Relaxed structures from a DFT study of Ta(CO)3 adsorbed on N-terminated ε-TaN(10-11)

They can include metastable forms and reference structures, such as a clean host or a free molecule. Learned potentials proposed many of the starting structures, and made any amorphous part.

A slab (C3N48O3Ta49), relaxed in rev-vdW-DF2 with the first 56 atoms held:
103
Lattice="10.7408 0 0 0 10.4199 0 0 0 25" pbc="T T F"
N 3.712 1.023 6
N 9.083 3.628 6
N 3.712 6.233 6
N 9.083 8.838 6
Ta 5.541 0 6.553
Ta 0.17 2.605 6.553
Ta 5.541 5.21 6.553
Ta 0.17 7.815 6.553
Ta 2.224 0 6.961
N 7.594 0.559 6.961
Ta 7.594 2.605 6.961
N 2.224 3.164 6.961
Ta 2.224 5.21 6.961
N 7.594 5.769 6.961
Ta 7.594 7.815 6.961
N 2.224 8.374 6.961
Ta 9.648 0 7.369
Ta 4.277 2.605 7.369
Ta 9.648 5.21 7.369
Ta 4.277 7.815 7.369
N 0.735 1.023 7.922
N 6.106 3.628 7.922
N 0.735 6.233 7.922
N 6.106 8.838 7.922
N 5.292 1.023 8.447
N 10.662 3.628 8.447
N 5.292 6.233 8.447
N 10.662 8.838 8.447
Ta 7.12 0 9
Ta 1.75 2.605 9
Ta 7.12 5.21 9
Ta 1.75 7.815 9
Ta 3.803 0 9.408
N 9.174 0.559 9.408
Ta 9.174 2.605 9.408
N 3.803 3.164 9.408
Ta 3.803 5.21 9.408
N 9.174 5.769 9.408
Ta 9.174 7.815 9.408
N 3.803 8.374 9.408
Ta 0.486 0 9.816
Ta 5.857 2.605 9.816
Ta 0.486 5.21 9.816
Ta 5.857 7.815 9.816
N 2.315 1.023 10.369
N 7.685 3.628 10.369
N 2.315 6.233 10.369
N 7.685 8.838 10.369
N 6.872 1.023 10.894
N 1.501 3.628 10.894
N 6.872 6.233 10.894
N 1.501 8.838 10.894
Ta 8.7 0 11.447
Ta 3.33 2.605 11.447
Ta 8.7 5.21 11.447
Ta 3.33 7.815 11.447
Ta 0.026 7.796 11.848
N 5.39 8.371 11.848
N 0.004 0.542 11.863
Ta 0.023 2.587 11.857
N 5.377 3.164 11.852
Ta 5.387 5.204 11.868
N 0.024 5.757 11.861
Ta 5.395 10.409 11.855
Ta 7.437 2.588 12.264
Ta 2.083 5.229 12.274
Ta 7.446 7.809 12.262
Ta 2.047 10.41 12.272
N 3.887 1.012 12.801
N 9.263 3.633 12.779
N 3.891 6.255 12.789
N 9.285 8.824 12.801
N 8.42 6.196 13.325
N 3.055 8.827 13.336
N 8.445 0.985 13.351
N 3.03 3.614 13.363
Ta 4.883 2.618 13.903
Ta 10.367 5.196 13.931
Ta 4.99 7.819 13.914
Ta 10.316 10.368 13.957
Ta 1.502 2.568 14.251
N 6.95 3.173 14.271
Ta 6.889 5.215 14.323
N 1.641 5.819 14.307
Ta 1.499 7.809 14.269
N 7.023 8.364 14.316
Ta 6.922 10.364 14.302
N 1.607 0.54 14.359
Ta 3.694 0.026 14.598
Ta 9.079 2.623 14.643
Ta 9.091 7.783 14.601
Ta 3.748 5.216 14.673
N 0.054 3.555 15.137
N 5.406 6.244 15.127
N 5.389 0.928 15.249
N 10.729 8.721 15.173
O 9.55 0.915 15.87
C 4.708 3.582 15.966
C 8.261 1.189 16.106
Ta 6.561 2.336 16.162
O 3.818 4.329 16.555
C 6.694 3.689 17.797
O 6.65 4.447 18.666

A slab (C3N48O3Ta49), relaxed in rev-vdW-DF2 with the first 56 atoms held:
103
Lattice="10.7408 0 0 0 10.4199 0 0 0 25" pbc="T T F"
N 3.712 1.023 6
N 9.083 3.628 6
N 3.712 6.233 6
N 9.083 8.838 6
Ta 5.541 0 6.553
Ta 0.17 2.605 6.553
Ta 5.541 5.21 6.553
Ta 0.17 7.815 6.553
Ta 2.224 0 6.961
N 7.594 0.559 6.961
Ta 7.594 2.605 6.961
N 2.224 3.164 6.961
Ta 2.224 5.21 6.961
N 7.594 5.769 6.961
Ta 7.594 7.815 6.961
N 2.224 8.374 6.961
Ta 9.648 0 7.369
Ta 4.277 2.605 7.369
Ta 9.648 5.21 7.369
Ta 4.277 7.815 7.369
N 0.735 1.023 7.922
N 6.106 3.628 7.922
N 0.735 6.233 7.922
N 6.106 8.838 7.922
N 5.292 1.023 8.447
N 10.662 3.628 8.447
N 5.292 6.233 8.447
N 10.662 8.838 8.447
Ta 7.12 0 9
Ta 1.75 2.605 9
Ta 7.12 5.21 9
Ta 1.75 7.815 9
Ta 3.803 0 9.408
N 9.174 0.559 9.408
Ta 9.174 2.605 9.408
N 3.803 3.164 9.408
Ta 3.803 5.21 9.408
N 9.174 5.769 9.408
Ta 9.174 7.815 9.408
N 3.803 8.374 9.408
Ta 0.486 0 9.816
Ta 5.857 2.605 9.816
Ta 0.486 5.21 9.816
Ta 5.857 7.815 9.816
N 2.315 1.023 10.369
N 7.685 3.628 10.369
N 2.315 6.233 10.369
N 7.685 8.838 10.369
N 6.872 1.023 10.894
N 1.501 3.628 10.894
N 6.872 6.233 10.894
N 1.501 8.838 10.894
Ta 8.7 0 11.447
Ta 3.33 2.605 11.447
Ta 8.7 5.21 11.447
Ta 3.33 7.815 11.447
Ta 0.026 7.796 11.848
N 5.39 8.371 11.848
N 0.003 0.542 11.863
Ta 0.023 2.587 11.857
N 5.377 3.164 11.852
Ta 5.387 5.204 11.868
N 0.024 5.756 11.861
Ta 5.395 10.409 11.854
Ta 7.437 2.588 12.265
Ta 2.083 5.229 12.274
Ta 7.446 7.809 12.262
Ta 2.046 10.41 12.272
N 3.887 1.012 12.801
N 9.263 3.633 12.78
N 3.89 6.255 12.789
N 9.285 8.824 12.801
N 8.42 6.196 13.325
N 3.055 8.827 13.336
N 8.445 0.985 13.35
N 3.03 3.614 13.363
Ta 4.884 2.617 13.903
Ta 10.367 5.196 13.931
Ta 4.989 7.819 13.914
Ta 10.316 10.368 13.957
Ta 1.501 2.567 14.251
N 6.951 3.174 14.273
Ta 6.888 5.216 14.322
N 1.641 5.819 14.307
Ta 1.499 7.809 14.269
N 7.023 8.363 14.316
Ta 6.923 10.363 14.302
N 1.607 0.54 14.359
Ta 3.693 0.026 14.597
Ta 9.078 2.622 14.644
Ta 9.091 7.783 14.601
Ta 3.748 5.217 14.674
N 0.054 3.555 15.137
N 5.406 6.244 15.128
N 5.389 0.927 15.249
N 10.729 8.721 15.173
O 9.55 0.914 15.868
C 4.709 3.582 15.967
C 8.259 1.186 16.103
Ta 6.558 2.333 16.162
O 3.817 4.328 16.554
C 6.66 3.668 17.814
O 6.594 4.413 18.692

A slab (C3N48O3Ta49), relaxed in rev-vdW-DF2 with the first 56 atoms held:
103
Lattice="10.7408 0 0 0 10.4199 0 0 0 25" pbc="T T F"
N 3.712 1.023 6
N 9.083 3.628 6
N 3.712 6.233 6
N 9.083 8.838 6
Ta 5.541 0 6.553
Ta 0.17 2.605 6.553
Ta 5.541 5.21 6.553
Ta 0.17 7.815 6.553
Ta 2.224 0 6.961
N 7.594 0.559 6.961
Ta 7.594 2.605 6.961
N 2.224 3.164 6.961
Ta 2.224 5.21 6.961
N 7.594 5.769 6.961
Ta 7.594 7.815 6.961
N 2.224 8.374 6.961
Ta 9.648 0 7.369
Ta 4.277 2.605 7.369
Ta 9.648 5.21 7.369
Ta 4.277 7.815 7.369
N 0.735 1.023 7.922
N 6.106 3.628 7.922
N 0.735 6.233 7.922
N 6.106 8.838 7.922
N 5.292 1.023 8.447
N 10.662 3.628 8.447
N 5.292 6.233 8.447
N 10.662 8.838 8.447
Ta 7.12 0 9
Ta 1.75 2.605 9
Ta 7.12 5.21 9
Ta 1.75 7.815 9
Ta 3.803 0 9.408
N 9.174 0.559 9.408
Ta 9.174 2.605 9.408
N 3.803 3.164 9.408
Ta 3.803 5.21 9.408
N 9.174 5.769 9.408
Ta 9.174 7.815 9.408
N 3.803 8.374 9.408
Ta 0.486 0 9.816
Ta 5.857 2.605 9.816
Ta 0.486 5.21 9.816
Ta 5.857 7.815 9.816
N 2.315 1.023 10.369
N 7.685 3.628 10.369
N 2.315 6.233 10.369
N 7.685 8.838 10.369
N 6.872 1.023 10.894
N 1.501 3.628 10.894
N 6.872 6.233 10.894
N 1.501 8.838 10.894
Ta 8.7 0 11.447
Ta 3.33 2.605 11.447
Ta 8.7 5.21 11.447
Ta 3.33 7.815 11.447
N 0.02 0.556 11.848
Ta 5.396 10.401 11.848
Ta 0.024 2.594 11.855
N 5.374 3.147 11.863
Ta 5.393 5.191 11.857
N 0.007 5.769 11.852
Ta 0.017 7.809 11.868
N 5.394 8.362 11.861
Ta 7.417 2.595 12.272
Ta 2.066 5.193 12.265
Ta 7.453 7.834 12.274
Ta 2.075 10.414 12.262
N 3.915 1.009 12.801
N 9.258 3.617 12.801
N 3.892 6.238 12.78
N 9.261 8.86 12.789
N 8.425 1.012 13.336
N 3.05 8.801 13.325
N 3.075 3.59 13.351
N 8.4 6.219 13.363
Ta 10.36 0.004 13.914
Ta 10.254 5.222 13.903
Ta 4.997 7.801 13.931
Ta 4.945 2.554 13.957
N 1.653 0.548 14.316
Ta 1.552 2.549 14.302
Ta 6.872 5.173 14.251
N 1.58 5.778 14.272
Ta 1.519 7.821 14.323
N 7.011 8.424 14.307
Ta 6.869 10.414 14.268
N 6.978 3.145 14.359
Ta 9.064 2.631 14.597
Ta 3.708 5.228 14.643
Ta 3.721 10.388 14.601
Ta 9.119 7.822 14.674
N 5.424 6.16 15.137
N 0.036 8.848 15.127
N 5.358 0.906 15.173
N 0.019 3.533 15.249
O 4.18 3.52 15.87
C 10.078 6.187 15.966
C 2.89 3.793 16.106
Ta 1.189 4.94 16.162
O 9.188 6.933 16.554
C 1.31 6.288 17.801
O 1.257 7.042 18.673

A slab (C3N48O3Ta49), relaxed in rev-vdW-DF2 with the first 56 atoms held:
103
Lattice="10.7408 0 0 0 10.4199 0 0 0 25" pbc="T T F"
N 3.712 1.023 6
N 9.083 3.628 6
N 3.712 6.233 6
N 9.083 8.838 6
Ta 5.541 0 6.553
Ta 0.17 2.605 6.553
Ta 5.541 5.21 6.553
Ta 0.17 7.815 6.553
Ta 2.224 0 6.961
N 7.594 0.559 6.961
Ta 7.594 2.605 6.961
N 2.224 3.164 6.961
Ta 2.224 5.21 6.961
N 7.594 5.769 6.961
Ta 7.594 7.815 6.961
N 2.224 8.374 6.961
Ta 9.648 0 7.369
Ta 4.277 2.605 7.369
Ta 9.648 5.21 7.369
Ta 4.277 7.815 7.369
N 0.735 1.023 7.922
N 6.106 3.628 7.922
N 0.735 6.233 7.922
N 6.106 8.838 7.922
N 5.292 1.023 8.447
N 10.662 3.628 8.447
N 5.292 6.233 8.447
N 10.662 8.838 8.447
Ta 7.12 0 9
Ta 1.75 2.605 9
Ta 7.12 5.21 9
Ta 1.75 7.815 9
Ta 3.803 0 9.408
N 9.174 0.559 9.408
Ta 9.174 2.605 9.408
N 3.803 3.164 9.408
Ta 3.803 5.21 9.408
N 9.174 5.769 9.408
Ta 9.174 7.815 9.408
N 3.803 8.374 9.408
Ta 0.486 0 9.816
Ta 5.857 2.605 9.816
Ta 0.486 5.21 9.816
Ta 5.857 7.815 9.816
N 2.315 1.023 10.369
N 7.685 3.628 10.369
N 2.315 6.233 10.369
N 7.685 8.838 10.369
N 6.872 1.023 10.894
N 1.501 3.628 10.894
N 6.872 6.233 10.894
N 1.501 8.838 10.894
Ta 8.7 0 11.447
Ta 3.33 2.605 11.447
Ta 8.7 5.21 11.447
Ta 3.33 7.815 11.447
N 0.01 0.562 11.84
Ta 5.383 10.411 11.847
Ta 0.021 2.608 11.872
N 5.393 3.155 11.858
Ta 5.396 5.196 11.852
N 0.017 5.757 11.862
Ta 0.033 7.795 11.861
N 5.375 8.365 11.866
Ta 7.449 2.625 12.273
Ta 2.074 5.201 12.266
Ta 7.42 7.803 12.282
Ta 2.064 10.406 12.256
N 3.89 1.032 12.768
N 9.271 3.638 12.802
N 3.916 6.226 12.805
N 9.262 8.819 12.807
N 8.397 1.024 13.329
N 3.055 3.598 13.32
N 8.435 6.226 13.37
N 3.077 8.801 13.361
Ta 10.277 10.408 13.845
Ta 4.986 2.591 13.93
Ta 10.352 5.2 13.937
Ta 4.951 7.787 13.957
N 1.567 0.587 14.244
Ta 6.872 0 14.31
Ta 1.541 2.62 14.34
N 7.022 3.199 14.33
Ta 6.861 5.199 14.272
N 1.646 5.747 14.325
Ta 1.561 7.753 14.288
N 6.969 8.386 14.358
Ta 3.691 0.03 14.637
Ta 3.725 5.184 14.602
Ta 9.072 7.884 14.627
Ta 9.081 2.575 14.696
N 5.404 0.965 15.156
N 0 3.581 15.158
N 5.365 6.134 15.171
N 0.072 8.728 15.23
O 8.719 10.092 15.499
C 9.699 0.776 15.797
O 4.126 8.756 15.925
Ta 1.169 10.233 16.138
C 2.884 9.135 16.197
C 1.463 1.448 17.468
O 1.575 2.318 18.225
